Relaxed structures from a DFT study of P on Al's site in Al7BN8 (Cm)

They can include metastable forms and reference structures, such as a clean host or a free molecule. Learned potentials proposed many of the starting structures, and made any amorphous part.

A periodic cell (Al41B6N48P, charge -2), relaxed in r2SCAN:
96
Lattice="9.7657 0 0.0055 4.8829 -9.1373 0.0027 -0.0177 0 -10.5579" pbc="T T T"
N 7.986 -9.116 -10.487
Al 9.87 -9.133 -10.544
Al 14.571 -9.13 -10.465
Al 5 -6.061 -10.524
Al 9.891 -3.053 -10.502
Al 4.868 -3.034 -10.547
N 8.015 -3.04 -10.539
N 10.415 -7.602 -9.709
Al 12.263 -7.625 -9.706
Al 7.38 -1.54 -9.652
N 5.465 -7.589 -9.576
Al 7.381 -7.568 -9.602
Al 2.478 -4.617 -9.634
N 10.358 -4.618 -9.629
N 5.489 -4.518 -9.64
Al 7.371 -4.535 -9.635
Al 2.494 -1.478 -9.588
N 5.493 -1.535 -9.646
N 10.388 -1.509 -9.605
P 4.461 -7.991 -8.133
N 8.12 -7.319 -8.002
Al 9.904 -7.537 -7.907
N 12.622 -7.257 -7.858
Al 9.78 -4.575 -7.85
N 3.036 -4.654 -7.806
Al 4.964 -4.577 -7.841
N 7.894 -4.354 -7.799
N 7.875 -1.698 -7.785
Al 5.015 -1.494 -7.849
Al 9.794 -1.523 -7.832
N 3.132 -1.483 -7.747
N 10.461 -9.087 -7.022
Al 12.321 -9.111 -7.042
Al 7.357 -6.037 -7.008
N 10.615 -6.029 -6.991
B 12.208 -5.987 -7.048
Al 2.469 -3.085 -6.953
N 10.397 -3.098 -6.994
N 5.701 -3.013 -7.009
B 7.327 -3.038 -7.043
N 5.572 -5.974 -6.941
N 1.078 -0.475 -6.742
B 2.45 -0.532 -6.687
N 7.879 -3.055 -5.373
Al 4.901 -6.11 -5.308
N 8.036 -6.103 -5.253
Al 9.906 -6.088 -5.262
N 12.772 -6.079 -5.344
Al 5.021 -3.066 -5.261
Al 9.773 -3.051 -5.264
N 3.089 -0.093 -5.314
Al 0.14 -0.021 -5.25
Al 4.959 -0.009 -5.288
N 8.027 -0.001 -5.286
N 3.131 -3.062 -5.225
N 5.526 -7.616 -4.352
Al 7.403 -7.611 -4.396
N 10.402 -7.639 -4.36
Al 12.284 -7.636 -4.384
Al 7.378 -4.613 -4.377
N 5.526 -1.518 -4.358
Al 7.401 -1.506 -4.385
Al 2.51 -4.559 -4.34
N 5.502 -4.596 -4.328
N 10.395 -4.549 -4.335
Al 2.481 -1.6 -4.294
N 10.365 -1.572 -4.266
Al 4.967 -7.637 -2.573
Al 9.839 -7.609 -2.591
Al 4.961 -4.563 -2.571
Al 9.843 -4.577 -2.571
Al 4.96 -1.545 -2.589
N 12.813 -7.738 -2.546
N 7.924 -7.506 -2.527
N 7.927 -4.689 -2.531
N 3.046 -4.438 -2.493
N 3.042 -1.664 -2.469
Al 9.83 -1.511 -2.514
N 7.915 -1.407 -2.537
N 5.68 -0.012 -1.764
N 5.534 -9.13 -1.652
Al 7.375 -9.133 -1.661
N 5.705 -6.095 -1.727
B 7.346 -6.081 -1.721
N 10.428 -6.097 -1.723
Al 12.27 -6.102 -1.71
Al 7.388 -3.051 -1.707
N 10.591 -3.054 -1.695
B 2.461 -3.046 -1.68
N 5.547 -3.047 -1.706
B 7.332 -0.037 -1.741
N 7.851 -6.07 -0.187
N 7.831 -0.036 -0.239
N 2.987 -3.044 -0.089
Al 9.754 -6.109 -0.004
N 12.918 -6.092 0.008

A periodic cell (Al41B6N48P, charge +1, atomic moments summing to 0.4 μB), relaxed in r2SCAN:
96
Lattice="9.7657 0 0.0055 4.8829 -9.1373 0.0027 -0.0177 0 -10.5579" pbc="T T T"
Al 5.008 -6.076 -10.518
Al 9.782 -6.082 -10.531
N 12.907 -6.084 -10.492
N 8.023 -3.059 -10.533
Al 4.837 -3.044 -10.533
Al 9.906 -3.043 -10.539
N 3.137 -0.015 -10.516
Al 5.02 -0.002 -10.525
Al 9.755 -0.03 -10.545
Al 12.299 -7.636 -9.698
Al 7.465 -7.649 -9.623
N 10.424 -7.585 -9.6
N 5.489 -4.556 -9.625
N 10.381 -4.583 -9.61
Al 2.506 -4.541 -9.594
Al 7.372 -4.541 -9.642
Al 7.372 -1.575 -9.649
Al 2.531 -1.544 -9.601
N 5.502 -1.544 -9.635
N 10.388 -1.492 -9.623
N 5.539 -7.638 -9.493
N 13.146 -7.943 -8.028
P 4.965 -7.696 -7.919
Al 4.869 -4.553 -7.886
Al 4.921 -1.549 -7.868
Al 9.812 -1.54 -7.877
N 7.978 -7.689 -7.78
Al 9.893 -7.612 -7.826
N 7.894 -4.474 -7.784
Al 9.812 -4.52 -7.849
N 7.91 -1.75 -7.787
N 2.982 -4.833 -7.692
N 3.014 -1.218 -7.732
N 5.666 -8.99 -7.085
N 5.445 -6.28 -7.121
Al 2.543 -2.969 -7.077
B 7.436 -9.041 -6.988
Al 7.373 -6.102 -6.99
N 5.707 -3.096 -6.994
B 7.337 -3.08 -6.993
N 10.443 -3.011 -6.995
Al 7.418 -0.118 -6.993
N 5.583 -0.01 -7.003
N 10.575 -6.042 -6.938
B 12.058 -5.748 -6.729
N 7.86 -9.082 -5.4
N 12.701 -6.053 -5.36
N 7.867 -3.049 -5.387
Al 9.772 -9.131 -5.278
N 12.889 -9.125 -5.256
Al 4.838 -6.108 -5.288
N 7.958 -6.079 -5.255
N 3.119 -3.025 -5.294
Al 4.993 -3.044 -5.255
Al 9.766 -3.026 -5.276
Al 4.985 -9.102 -5.248
Al 9.827 -6.076 -5.197
N 5.474 -7.57 -4.356
N 5.473 -4.614 -4.383
Al 7.358 -4.585 -4.355
Al 2.501 -1.526 -4.396
N 5.491 -1.496 -4.36
Al 7.373 -1.494 -4.362
N 10.383 -1.508 -4.382
Al 7.362 -7.566 -4.337
N 10.352 -7.628 -4.342
Al 12.223 -7.647 -4.35
Al 2.474 -4.473 -4.332
N 10.359 -4.525 -4.34
Al 4.943 -7.619 -2.567
Al 9.84 -7.601 -2.552
Al 4.957 -4.559 -2.573
Al 9.825 -4.572 -2.559
N 3.034 -1.63 -2.554
Al 4.951 -1.534 -2.574
Al 9.846 -1.495 -2.585
N 12.799 -7.727 -2.521
N 7.92 -7.482 -2.504
N 7.906 -4.706 -2.513
N 3.042 -4.439 -2.529
N 7.927 -1.4 -2.532
N 10.581 -3.032 -1.752
N 5.554 -9.118 -1.695
N 5.71 -6.104 -1.708
B 7.35 -6.1 -1.712
N 10.434 -6.082 -1.696
Al 12.277 -6.075 -1.681
B 2.457 -3.039 -1.746
N 5.542 -3.048 -1.705
Al 7.383 -3.046 -1.696
Al 2.516 -0.006 -1.69
N 5.711 0 -1.731
B 7.349 -0.019 -1.728
N 2.966 -3.044 -0.21
N 7.886 -0.026 -0.173
N 7.887 -6.103 -0.102

A periodic cell (Al41B6N48P, charge +2), relaxed in r2SCAN:
96
Lattice="9.7657 0 0.0055 4.8829 -9.1373 0.0027 -0.0177 0 -10.5579" pbc="T T T"
Al 4.998 -6.071 -10.533
N 12.879 -6.109 -10.528
Al 9.883 -3.07 -10.53
N 7.997 -3.034 -10.531
Al 0.067 -0.003 -10.542
N 3.21 -0.001 -10.467
P 4.887 -0.003 -10.546
N 10.313 -7.772 -9.733
Al 12.288 -7.62 -9.677
Al 7.406 -1.524 -9.679
N 5.432 -1.37 -9.735
N 5.498 -7.628 -9.633
Al 7.353 -7.602 -9.603
Al 2.479 -4.62 -9.639
N 10.359 -4.642 -9.633
N 5.476 -4.498 -9.637
Al 7.362 -4.523 -9.636
Al 2.473 -1.54 -9.607
N 10.383 -1.513 -9.631
Al 4.941 -7.604 -7.851
Al 4.935 -4.576 -7.853
N 7.916 -7.733 -7.798
Al 9.812 -7.651 -7.833
N 12.779 -7.51 -7.834
N 3.02 -4.714 -7.8
Al 9.819 -4.566 -7.85
N 7.903 -4.429 -7.797
N 7.895 -1.634 -7.836
Al 4.93 -1.49 -7.837
Al 9.824 -1.537 -7.848
N 3.035 -1.412 -7.801
N 5.531 -6.088 -7.002
Al 7.373 -6.079 -6.973
N 10.578 -6.119 -7.041
B 12.207 -6.096 -7.01
Al 2.488 -3.065 -6.977
N 10.412 -3.052 -6.998
N 5.694 -3.022 -7.043
B 7.323 -3.049 -7.012
N 0.819 -0.001 -7.023
B 2.439 -0.002 -6.985
N 5.535 -0.002 -6.982
Al 7.376 -0.003 -6.981
N 12.731 -6.109 -5.399
N 7.848 -3.035 -5.401
N 2.975 -0.003 -5.404
Al 4.868 -6.088 -5.284
N 8.028 -6.091 -5.259
Al 9.905 -6.107 -5.254
N 3.145 -3.051 -5.262
Al 9.75 -3.055 -5.28
Al 5.023 -3.035 -5.255
Al 0.127 -0.002 -5.263
Al 4.875 -0.001 -5.257
N 8.018 -0.003 -5.261
Al 12.269 -7.664 -4.359
N 5.492 -7.587 -4.368
Al 7.367 -7.574 -4.387
N 5.497 -4.592 -4.367
Al 7.379 -4.601 -4.374
N 10.381 -4.551 -4.363
Al 2.496 -4.542 -4.378
Al 2.482 -1.569 -4.39
N 10.373 -1.554 -4.366
Al 7.385 -1.479 -4.361
N 10.383 -7.656 -4.31
N 5.498 -1.484 -4.312
Al 5.05 -7.612 -2.58
Al 9.767 -7.58 -2.565
Al 4.959 -4.55 -2.593
Al 9.841 -4.591 -2.59
Al 4.882 -1.56 -2.566
Al 9.933 -1.529 -2.577
N 12.866 -7.792 -2.49
N 7.875 -7.455 -2.525
N 7.921 -4.684 -2.519
N 3.041 -4.461 -2.523
N 2.99 -1.689 -2.529
N 7.984 -1.353 -2.492
N 5.705 -6.065 -1.726
B 7.322 -6.073 -1.735
N 10.437 -6.109 -1.719
Al 12.279 -6.108 -1.7
B 2.44 -3.072 -1.738
N 10.589 -3.076 -1.723
N 5.554 -3.03 -1.722
Al 7.395 -3.036 -1.703
N 0.73 -0.002 -1.697
Al 2.573 -0.003 -1.725
B 7.805 -0.003 -1.726
N 5.284 -0.001 -1.558
N 7.955 -0.003 -0.175
N 7.864 -6.093 -0.107
N 2.981 -3.05 -0.111
Al 9.746 -6.096 -0.03
Al 4.862 -3.044 -0.034

A periodic cell (Al41B6N48P), relaxed in r2SCAN:
96
Lattice="9.7657 0 0.0055 4.8829 -9.1373 0.0027 -0.0177 0 -10.5579" pbc="T T T"
P 9.735 -9.135 -10.497
Al 4.987 -6.088 -10.533
N 12.865 -6.123 -10.525
Al 9.87 -3.054 -10.53
N 7.983 -3.02 -10.528
Al 9.74 -0.002 -10.474
N 3.116 -0.003 -10.374
N 7.954 -0.002 -10.269
Al 2.477 -4.616 -9.657
N 10.357 -4.636 -9.657
N 5.474 -4.505 -9.66
Al 7.361 -4.526 -9.655
N 10.267 -7.713 -9.619
N 5.504 -7.602 -9.609
Al 7.339 -7.599 -9.567
Al 12.246 -7.611 -9.584
Al 2.457 -1.544 -9.57
Al 7.363 -1.531 -9.589
N 10.388 -1.54 -9.606
N 5.385 -1.425 -9.627
Al 4.933 -4.583 -7.877
Al 9.817 -4.559 -7.874
N 7.901 -7.733 -7.754
Al 4.92 -7.595 -7.848
Al 9.797 -7.627 -7.795
N 12.763 -7.433 -7.751
N 3.023 -4.682 -7.819
N 7.907 -4.462 -7.816
N 7.879 -1.71 -7.755
Al 4.915 -1.513 -7.801
Al 9.802 -1.547 -7.845
N 3.02 -1.411 -7.757
N 5.522 -6.082 -6.993
Al 7.358 -6.078 -6.964
N 10.57 -6.075 -7.039
B 12.217 -6.089 -6.995
Al 2.476 -3.065 -6.967
N 5.688 -3.065 -7.044
B 7.335 -3.054 -6.999
N 10.405 -3.058 -6.991
N 0.797 -0.001 -7.02
B 2.433 -0.003 -6.976
N 5.538 -0.002 -7.003
Al 7.377 -0.003 -7.007
N 12.747 -6.069 -5.407
N 7.865 -3.075 -5.411
N 2.987 -0.003 -5.403
Al 4.881 -6.102 -5.269
Al 9.874 -6.046 -5.289
Al 4.992 -3.096 -5.293
Al 9.764 -3.04 -5.266
Al 0.134 -0.002 -5.255
Al 4.888 -0.003 -5.285
N 8.02 -0.002 -5.287
N 8.005 -6.077 -5.247
N 3.123 -3.065 -5.25
N 10.36 -7.584 -4.456
N 5.479 -1.559 -4.46
N 5.537 -7.597 -4.366
Al 7.407 -7.589 -4.366
Al 12.241 -7.628 -4.438
Al 2.494 -4.544 -4.352
Al 2.523 -1.554 -4.369
Al 7.359 -1.515 -4.442
N 10.42 -1.544 -4.364
N 5.497 -4.607 -4.349
Al 7.377 -4.599 -4.349
N 10.381 -4.535 -4.346
Al 4.989 -1.529 -2.653
N 12.912 -7.72 -2.637
Al 5.034 -7.633 -2.581
Al 9.872 -7.615 -2.648
Al 9.855 -4.596 -2.569
Al 4.972 -4.547 -2.572
Al 9.918 -1.509 -2.579
N 8.031 -1.425 -2.639
N 7.951 -7.511 -2.502
N 7.935 -4.691 -2.498
N 3.052 -4.454 -2.501
N 3.068 -1.633 -2.506
N 5.971 -0.003 -2.363
B 7.353 -0.005 -2.372
N 5.726 -6.08 -1.726
B 7.349 -6.075 -1.697
N 10.449 -6.131 -1.724
Al 12.293 -6.147 -1.714
B 2.467 -3.07 -1.7
N 10.608 -3.06 -1.724
N 5.566 -3.011 -1.727
Al 7.411 -2.998 -1.717
N 0.7 -0.002 -1.654
Al 2.551 -0.003 -1.652
N 7.871 -6.097 -0.111
N 2.989 -3.046 -0.114
Al 9.757 -6.131 -0.025
Al 4.874 -3.011 -0.029

A periodic cell (Al41B6N48P, charge +1, atomic moments summing to 0.4 μB), relaxed in r2SCAN:
96
Lattice="9.7657 0 0.0055 4.8829 -9.1373 0.0027 -0.0177 0 -10.5579" pbc="T T T"
Al 5.004 -6.078 -10.532
N 12.883 -6.1 -10.527
Al 9.902 -3.07 -10.535
Al 4.807 -3.044 -10.528
N 8.011 -3.036 -10.525
Al 0.085 -0.014 -10.534
N 3.212 -0.018 -10.459
P 4.888 0 -10.545
N 5.462 -1.345 -9.751
N 10.319 -7.764 -9.74
Al 12.294 -7.614 -9.673
Al 7.415 -1.524 -9.672
N 5.502 -7.634 -9.632
Al 7.359 -7.611 -9.596
Al 2.507 -4.584 -9.621
N 10.372 -4.641 -9.636
N 5.501 -4.526 -9.646
Al 7.374 -4.529 -9.63
Al 2.524 -1.605 -9.565
N 10.411 -1.522 -9.629
Al 4.896 -4.525 -7.876
Al 4.868 -1.547 -7.868
N 7.909 -7.697 -7.791
Al 9.802 -7.671 -7.834
Al 4.93 -7.587 -7.848
N 12.771 -7.538 -7.831
N 2.988 -4.8 -7.764
Al 9.838 -4.572 -7.85
N 7.922 -4.424 -7.792
N 7.916 -1.641 -7.832
Al 9.848 -1.528 -7.848
N 2.983 -1.283 -7.73
N 5.676 -9.109 -7.007
B 7.311 -9.111 -6.972
N 5.515 -6.058 -7.01
Al 7.359 -6.056 -6.977
N 10.562 -6.143 -7.033
B 12.198 -6.122 -7.004
Al 2.527 -3.056 -7.043
N 10.433 -3.052 -7.006
N 5.726 -3.021 -7.019
B 7.338 -3.046 -7.01
N 5.518 -0.038 -6.997
Al 7.362 -0.027 -6.987
N 7.853 -9.114 -5.377
N 12.727 -6.127 -5.392
N 7.867 -3.033 -5.391
Al 4.996 -9.13 -5.259
Al 4.864 -6.078 -5.288
N 8.015 -6.084 -5.254
Al 9.893 -6.112 -5.256
Al 9.767 -3.053 -5.291
N 3.148 -3.05 -5.29
Al 5.025 -3.034 -5.255
Al 4.87 -0.011 -5.265
N 8.004 -0.006 -5.258
Al 12.263 -7.667 -4.352
N 5.484 -7.579 -4.364
Al 7.36 -7.567 -4.376
N 5.499 -4.586 -4.357
Al 7.379 -4.592 -4.369
N 10.381 -4.555 -4.374
Al 2.499 -4.546 -4.402
Al 2.486 -1.561 -4.412
Al 7.387 -1.484 -4.355
N 10.375 -1.547 -4.374
N 10.377 -7.662 -4.313
N 5.502 -1.488 -4.304
Al 5.048 -7.611 -2.577
Al 9.761 -7.582 -2.567
Al 9.839 -4.592 -2.599
N 3.04 -4.474 -2.557
Al 4.957 -4.543 -2.581
N 2.985 -1.686 -2.557
Al 4.876 -1.568 -2.558
Al 9.933 -1.531 -2.586
N 12.866 -7.799 -2.483
N 7.87 -7.451 -2.516
N 7.921 -4.679 -2.517
N 7.985 -1.349 -2.486
B 2.436 -3.073 -1.761
N 5.705 -6.068 -1.725
B 7.325 -6.08 -1.727
N 10.439 -6.11 -1.725
Al 12.283 -6.099 -1.702
N 10.573 -3.077 -1.747
N 5.544 -3.028 -1.688
Al 7.388 -3.036 -1.688
N 0.73 -0.004 -1.7
Al 2.576 -0.016 -1.721
B 7.822 -0.004 -1.721
N 10.148 -9.133 -1.559
N 2.951 -3.061 -0.223
N 7.968 -0.002 -0.174
N 7.875 -6.101 -0.111
Al 9.757 -6.093 -0.029

A periodic cell (Al41B6N48P), relaxed in r2SCAN:
96
Lattice="9.7657 0 0.0055 4.8829 -9.1373 0.0027 -0.0177 0 -10.5579" pbc="T T T"
Al 4.979 -0.024 -10.553
Al 5.004 -6.111 -10.495
N 12.897 -6.094 -10.536
N 8.002 -3.041 -10.535
Al 9.881 -3.035 -10.528
N 3.108 -0.026 -10.535
Al 9.742 -0.004 -10.517
N 10.267 -7.587 -9.722
Al 12.145 -7.544 -9.673
Al 7.513 -7.655 -9.595
Al 2.469 -4.604 -9.639
N 5.471 -4.558 -9.63
N 10.348 -4.585 -9.625
Al 7.347 -4.529 -9.645
N 5.488 -1.563 -9.646
Al 2.495 -1.504 -9.627
Al 7.362 -1.548 -9.645
N 10.373 -1.492 -9.616
N 5.563 -7.662 -9.484
Al 4.903 -4.652 -7.873
Al 4.987 -1.537 -7.85
Al 9.806 -1.491 -7.857
P 5.055 -7.867 -7.832
N 8.056 -7.758 -7.773
Al 10.08 -7.582 -7.842
N 12.209 -7.331 -7.846
N 3 -4.662 -7.801
Al 9.773 -4.492 -7.847
N 7.865 -4.45 -7.797
N 7.9 -1.645 -7.803
N 3.087 -1.405 -7.796
N 5.499 -6.326 -7.095
N 5.927 -9.097 -7.027
B 7.514 -9.128 -6.991
Al 12.307 -9.037 -7.037
Al 7.433 -6.154 -7
B 12.051 -6.04 -7.026
N 5.685 -3.12 -7.014
B 7.307 -3.066 -6.994
Al 2.491 -3.022 -6.982
N 10.407 -2.982 -6.989
N 5.562 -0.054 -6.968
N 10.447 -5.938 -6.934
N 12.718 -6.081 -5.396
N 7.855 -3.05 -5.4
N 3.029 -0.004 -5.369
Al 5.034 -9.128 -5.253
N 12.931 -9.115 -5.285
Al 4.836 -6.146 -5.297
Al 4.996 -3.059 -5.258
N 3.122 -3.045 -5.251
Al 9.756 -3.035 -5.27
Al 4.911 -0.006 -5.274
N 7.961 -6.094 -5.241
Al 9.834 -6.062 -5.214
N 10.37 -7.625 -4.351
Al 12.249 -7.633 -4.381
N 5.47 -4.633 -4.386
Al 7.351 -4.599 -4.365
Al 2.478 -4.537 -4.368
Al 2.508 -1.553 -4.362
N 5.509 -1.516 -4.354
Al 7.386 -1.478 -4.394
N 10.387 -1.53 -4.353
N 5.503 -7.599 -4.347
Al 7.386 -7.594 -4.347
N 10.358 -4.519 -4.33
Al 4.94 -7.629 -2.573
Al 9.844 -7.601 -2.567
Al 4.947 -4.576 -2.582
Al 9.825 -4.561 -2.567
Al 4.958 -1.543 -2.583
Al 9.838 -1.497 -2.568
N 12.792 -7.74 -2.525
N 7.922 -7.491 -2.502
N 7.902 -4.698 -2.517
N 3.034 -4.438 -2.523
N 3.035 -1.645 -2.516
N 7.924 -1.39 -2.528
N 5.533 -9.12 -1.68
B 12.218 -9.133 -1.724
N 5.694 -6.113 -1.707
B 7.328 -6.1 -1.706
N 10.424 -6.073 -1.719
Al 12.266 -6.083 -1.705
N 5.538 -3.06 -1.72
B 2.454 -3.043 -1.716
Al 7.379 -3.042 -1.706
N 10.585 -3.03 -1.726
Al 2.494 -0.001 -1.692
N 5.709 -0.009 -1.745
N 12.748 -9.113 -0.098
N 7.844 -6.084 -0.116
N 2.976 -3.053 -0.12
Al 9.738 -6.065 -0.015
Al 4.873 -3.06 0

A periodic cell (Al41B6N48P, charge -1, atomic moments summing to 0.4 μB), relaxed in r2SCAN:
96
Lattice="9.7657 0 0.0055 4.8829 -9.1373 0.0027 -0.0177 0 -10.5579" pbc="T T T"
N 7.98 -9.12 -10.492
Al 4.975 -6.054 -10.544
N 12.881 -6.088 -10.549
Al 9.878 -3.053 -10.499
N 8 -3.036 -10.532
Al 4.991 0 -10.538
Al 9.706 -0.005 -10.455
N 10.418 -7.603 -9.685
Al 12.259 -7.617 -9.692
Al 7.366 -7.582 -9.626
Al 2.453 -4.611 -9.639
N 10.332 -4.622 -9.623
N 5.476 -4.53 -9.644
Al 7.359 -4.536 -9.643
Al 2.494 -1.482 -9.58
N 5.49 -1.547 -9.645
Al 7.383 -1.524 -9.627
N 10.382 -1.511 -9.593
N 5.41 -7.569 -9.513
N 8.089 -7.361 -8.018
P 4.636 -7.664 -7.898
Al 9.871 -7.567 -7.9
Al 4.916 -4.575 -7.878
N 12.707 -7.216 -7.835
N 3.018 -4.643 -7.804
Al 9.755 -4.592 -7.847
N 7.842 -4.414 -7.779
N 7.876 -1.737 -7.765
Al 5.031 -1.521 -7.843
Al 9.79 -1.538 -7.822
N 3.141 -1.495 -7.743
Al 12.37 -9.102 -7.098
N 5.426 -6.207 -7.099
N 10.486 -9.101 -7.031
Al 7.337 -6.097 -7.035
N 10.595 -6.053 -6.998
B 12.181 -5.968 -7.01
Al 2.453 -3.08 -6.952
N 5.69 -3.083 -6.995
B 7.323 -3.079 -7
N 10.379 -3.115 -6.99
B 2.455 -0.551 -6.681
N 1.071 -0.47 -6.744
N 12.745 -6.077 -5.377
N 7.863 -3.075 -5.38
Al 4.86 -6.151 -5.298
N 7.972 -6.124 -5.282
Al 9.864 -6.102 -5.272
Al 4.991 -3.072 -5.254
Al 9.758 -3.063 -5.26
N 3.09 -0.104 -5.31
Al 4.963 -0.023 -5.299
N 8.024 -0.006 -5.305
N 3.109 -3.071 -5.222
Al 0.13 -0.056 -5.239
Al 12.259 -7.651 -4.401
N 5.507 -7.632 -4.361
Al 7.39 -7.639 -4.39
N 10.38 -7.643 -4.368
N 5.484 -4.64 -4.383
Al 7.369 -4.624 -4.377
N 5.522 -1.532 -4.361
Al 7.398 -1.511 -4.394
Al 2.476 -4.562 -4.344
N 10.36 -4.572 -4.337
Al 2.473 -1.608 -4.289
N 10.356 -1.59 -4.256
N 12.796 -7.746 -2.554
Al 4.948 -7.648 -2.576
Al 9.829 -7.616 -2.592
Al 4.944 -4.576 -2.593
Al 9.824 -4.586 -2.565
Al 4.957 -1.547 -2.588
N 7.912 -7.515 -2.534
N 7.904 -4.701 -2.534
N 3.03 -4.449 -2.507
N 3.035 -1.669 -2.469
Al 9.819 -1.515 -2.505
N 7.907 -1.405 -2.533
N 5.684 -0.012 -1.755
B 7.331 -0.025 -1.75
N 5.689 -6.106 -1.739
B 7.333 -6.088 -1.728
N 10.413 -6.105 -1.72
Al 12.254 -6.106 -1.713
N 5.534 -3.064 -1.723
Al 7.376 -3.052 -1.704
N 10.581 -3.061 -1.694
B 2.45 -3.049 -1.681
Al 2.49 -0.005 -1.669
N 5.528 -9.126 -1.636
N 7.832 -6.081 -0.189
N 7.854 -0.017 -0.21
N 2.976 -3.045 -0.091
Al 9.743 -6.118 0
Al 4.876 -3.037 0

A periodic cell (Al41B6N48P), relaxed in r2SCAN:
96
Lattice="9.7657 0 0.0055 4.8829 -9.1373 0.0027 -0.0177 0 -10.5579" pbc="T T T"
N 7.972 -9.118 -10.495
Al 9.862 -9.135 -10.532
N 8.003 -3.041 -10.533
Al 9.879 -3.047 -10.498
Al 9.74 -0.008 -10.497
N 10.4 -7.595 -9.688
Al 12.224 -7.56 -9.742
Al 7.364 -7.575 -9.648
Al 2.445 -4.599 -9.644
N 10.326 -4.619 -9.625
N 5.474 -4.527 -9.645
Al 7.356 -4.536 -9.647
Al 7.362 -1.552 -9.645
Al 2.491 -1.479 -9.58
N 5.481 -1.545 -9.641
N 10.373 -1.493 -9.582
N 5.39 -7.564 -9.532
N 8.074 -7.329 -8.039
P 4.737 -7.577 -7.9
Al 9.846 -7.574 -7.907
N 12.759 -7.338 -7.885
Al 4.918 -4.557 -7.887
Al 9.761 -4.616 -7.851
N 3.023 -4.693 -7.805
N 7.845 -4.382 -7.779
N 7.907 -1.63 -7.802
Al 9.823 -1.591 -7.805
Al 5.009 -1.518 -7.844
N 3.126 -1.516 -7.742
N 5.433 -6.2 -7.102
N 10.454 -9.1 -7.02
Al 12.31 -9.098 -7.01
Al 7.357 -6.07 -7.034
N 10.61 -6.087 -7.007
B 12.183 -6.016 -7.023
N 10.388 -3.153 -6.984
Al 2.46 -3.113 -6.95
N 5.699 -3.066 -7
B 7.326 -3.056 -6.995
B 2.441 -0.579 -6.663
N 1.061 -0.506 -6.721
N 12.748 -6.104 -5.398
N 7.864 -3.059 -5.394
Al 4.861 -6.154 -5.285
N 7.979 -6.12 -5.29
Al 9.873 -6.115 -5.271
Al 4.995 -3.065 -5.253
Al 9.762 -3.074 -5.256
N 3.079 -0.112 -5.306
Al 4.944 -0.026 -5.281
N 8.024 -0.005 -5.27
N 3.114 -3.08 -5.225
Al 0.132 -0.074 -5.215
N 10.381 -7.651 -4.359
Al 12.256 -7.654 -4.372
N 5.506 -7.636 -4.367
Al 7.392 -7.638 -4.395
Al 2.477 -4.572 -4.355
N 5.489 -4.639 -4.398
Al 7.375 -4.621 -4.383
N 5.524 -1.531 -4.352
Al 7.398 -1.512 -4.367
N 10.365 -4.583 -4.344
Al 2.472 -1.619 -4.284
N 10.353 -1.608 -4.247
Al 4.952 -7.642 -2.581
Al 9.827 -7.612 -2.585
Al 4.945 -4.569 -2.606
Al 9.825 -4.583 -2.571
Al 4.958 -1.546 -2.58
N 12.797 -7.748 -2.526
N 7.912 -7.51 -2.539
N 7.905 -4.695 -2.543
N 3.032 -4.446 -2.521
N 3.036 -1.67 -2.466
Al 9.82 -1.523 -2.501
N 7.908 -1.394 -2.502
N 5.687 -6.1 -1.754
N 5.535 -9.125 -1.657
B 7.328 -6.083 -1.738
N 10.41 -6.099 -1.72
Al 12.25 -6.088 -1.723
N 5.533 -3.065 -1.721
Al 7.373 -3.058 -1.702
N 10.582 -3.061 -1.69
B 2.446 -3.043 -1.683
Al 2.497 -0.002 -1.68
N 5.695 -0.009 -1.738
B 7.33 -0.019 -1.726
N 7.821 -6.074 -0.198
N 2.97 -3.04 -0.086
N 7.876 -0.003 -0.118
Al 9.728 -6.108 -0.007
N 12.896 -6.059 -0.007
Al 4.989 -6.036 -0.008
Al 4.868 -3.034 -0.004
